Relaxed crystal structures

Mn3Fe9Co (P1), relaxed in r2SCAN:
{"group": "P1", "cell": {"a": 2.509, "b": 8.448, "c": 8.544, "alpha": 118.23, "beta": 95.84, "gamma": 95.53}, "sites": [["Mn", "1a", 0, 0, 0], ["Mn", "1a", 0.1955, 0.5324, 0.1517], ["Mn", "1a", 0.595, 0.7666, 0.0757], ["Fe", "1a", 0.0553, 0.8476, 0.3916], ["Fe", "1a", 0.139, 0.6836, 0.7581], ["Fe", "1a", 0.4049, 0.2305, 0.918], ["Fe", "1a", 0.4376, 0.0813, 0.3168], ["Fe", "1a", 0.5107, 0.918, 0.6908], ["Fe", "1a", 0.6737, 0.6122, 0.4602], ["Fe", "1a", 0.743, 0.4528, 0.834], ["Fe", "1a", 0.7982, 0.3027, 0.2345], ["Fe", "1a", 0.9114, 0.1504, 0.6118], ["Co", "1a", 0.2851, 0.3827, 0.538]]}

FeCo2 (P-3m1), relaxed in r2SCAN:
{"group": "P-3m1", "cell": {"a": 3.985, "c": 2.45}, "sites": [["Fe", "1a", 0, 0, 0], ["Co", "2d", "1/3", "2/3", 0.3262]]}

Fe7Co4Ga (C2/m), relaxed in r2SCAN:
{"group": "C2/m", "cell": {"a": 8.114, "b": 5.678, "c": 6.363, "beta": 108.5}, "sites": [["Ga", "2a", 0, 0, 0], ["Fe", "2b", 0, 0.5, 0], ["Fe", "4i", 0.1636, 0, 0.6659], ["Fe", "4i", 0.331, 0, 0.3355], ["Fe", "4e", 0.25, 0.25, 0], ["Co", "8j", 0.0844, 0.2555, 0.3374]]}
